Relaxed point defects in GeKAc3Te3 (I4132)

Each is one defect in a periodic cell, named by the atoms that it adds and removes. Nearby atoms may have rearranged, and its site needn't be the most stable one. Unless it was free, the lattice is the bulk crystal's, which may come from another functional.

Te in place of one Ge atom (Ac48Ge15K16Te49, charge +2), relaxed in r2SCAN+rVV10:
128
Lattice="-13.4422 -13.4422 0 -13.4422 0 -13.4422 0 -13.4422 -13.4422" pbc="T T T"
Te -21.887 -21.919 -25.252
Te -25.205 -25.202 -25.204
Te -18.44 -18.526 -25.205
Te -15.046 -15.076 -25.155
Te -21.922 -25.253 -21.888
Te -25.252 -21.886 -21.92
Te -18.438 -21.795 -21.856
Ge -11.76 -15.109 -21.854
Te -15.051 -11.76 -21.915
K -21.844 -21.844 -21.844
Ge -15.119 -18.487 -21.848
Te -21.856 -18.438 -21.797
Ac -15.016 -15.263 -21.836
Te -18.478 -15.169 -21.799
Ac -11.766 -11.924 -21.762
Ac -18.372 -18.484 -21.724
Ac -15.252 -18.484 -18.6
Ac -11.634 -15.149 -18.562
Te -15.17 -21.798 -18.48
Ge -18.488 -18.481 -18.487
Te -25.205 -18.439 -18.527
Ac -21.725 -18.371 -18.485
Te -11.763 -18.441 -18.524
Ac -18.596 -15.248 -18.485
Te -15.114 -15.169 -18.531
Ge -21.843 -15.119 -18.482
Ge -8.406 -15.122 -18.48
K -15.128 -11.762 -18.483
Te -15.168 -8.353 -18.484
K -11.761 -8.398 -18.486
Te -18.526 -25.203 -18.439
Te -21.797 -21.855 -18.439
Ac -18.485 -21.721 -18.371
Ac -8.385 -11.889 -18.351
Te -18.524 -11.761 -18.442
Te -11.717 -11.816 -18.442
Ac -18.486 -18.595 -15.253
Ac -21.835 -15.017 -15.262
Te -21.799 -18.479 -15.169
Te -8.354 -18.484 -15.167
Te -18.531 -15.113 -15.17
Te -5.086 -15.114 -15.169
Ac -8.396 -15.005 -15.233
Te -11.76 -21.914 -15.051
Ge -18.482 -21.843 -15.119
Te -15.171 -18.531 -15.114
K -11.764 -18.483 -15.128
K -15.122 -15.122 -15.122
Te -11.712 -15.071 -15.115
Te -25.154 -15.044 -15.075
Ge -21.856 -11.763 -15.111
Ge -8.4 -11.763 -15.128
Te -15.115 -11.712 -15.073
Ac -18.561 -11.633 -15.149
Ac -5.173 -11.636 -15.14
Ac -8.29 -8.521 -15.128
Ge -18.478 -8.405 -15.122
Te -11.76 -8.449 -15.074
Te -15.17 -5.086 -15.115
K -11.764 -5.036 -15.126
Te -15.076 -25.154 -15.046
Ac -15.26 -21.836 -15.017
Ac -11.64 -11.76 -14.986
Ac -15.231 -8.396 -15.003
Ac -21.761 -11.765 -11.925
Ac -8.541 -11.762 -11.887
Ac -18.349 -8.384 -11.888
Ac -4.962 -8.374 -11.892
Ge -15.109 -21.855 -11.762
Ac -11.924 -21.761 -11.765
Te -18.442 -18.524 -11.763
K -8.398 -18.486 -11.76
K -18.483 -15.127 -11.763
Te -8.45 -15.073 -11.76
K -5.037 -15.125 -11.763
Te -21.915 -15.049 -11.76
Ge -11.766 -11.757 -11.764
Te -18.441 -11.715 -11.817
Te -5.084 -11.707 -11.81
Ac -14.986 -11.638 -11.761
Ac -1.762 -11.598 -11.758
Ac -11.885 -8.538 -11.763
Te -8.411 -8.45 -11.812
Ge -15.125 -8.396 -11.762
K -8.397 -5.04 -11.761
Te -11.815 -18.44 -11.716
Te -15.072 -15.114 -11.712
Te -11.81 -5.082 -11.706
Ac -15.149 -18.562 -11.634
Ac -11.761 -14.982 -11.638
Ac -15.14 -5.173 -11.638
Ac -11.758 -1.762 -11.597
Ac -11.763 -11.884 -8.54
Te -11.812 -8.411 -8.451
Ac -15.127 -8.29 -8.521
Ac -1.687 -8.262 -8.507
Ge -15.123 -18.483 -8.408
Ac -11.888 -18.35 -8.385
Te -18.483 -15.167 -8.354
Ac -15.003 -15.232 -8.396
Ge -11.76 -15.123 -8.395
K -18.487 -11.759 -8.398
Te -15.074 -11.76 -8.45
Te -8.452 -11.811 -8.413
K -5.041 -11.76 -8.397
K -8.401 -8.402 -8.401
Te -4.992 -8.352 -8.414
Ac -11.892 -4.963 -8.375
Te -8.415 -4.993 -8.354
Ac -8.518 -15.128 -8.288
Ac -4.929 -5.037 -8.273
Ac -8.506 -1.688 -8.259
Ac -11.636 -15.139 -5.172
Ac -1.803 -5.037 -5.155
Te -15.116 -15.168 -5.085
Te -11.707 -11.808 -5.083
Ac -8.374 -11.891 -4.962
K -15.125 -11.763 -5.038
K -11.761 -8.396 -5.04
Te -8.354 -8.413 -4.992
Ge -5.043 -5.036 -5.041
Ac -8.276 -4.928 -5.038
Ac -5.154 -1.799 -5.038
Ac -5.039 -8.271 -4.927
Ac -11.598 -11.757 -1.762
Ac -5.039 -5.153 -1.802
Ac -8.26 -8.507 -1.687
K -1.679 -1.68 -1.679
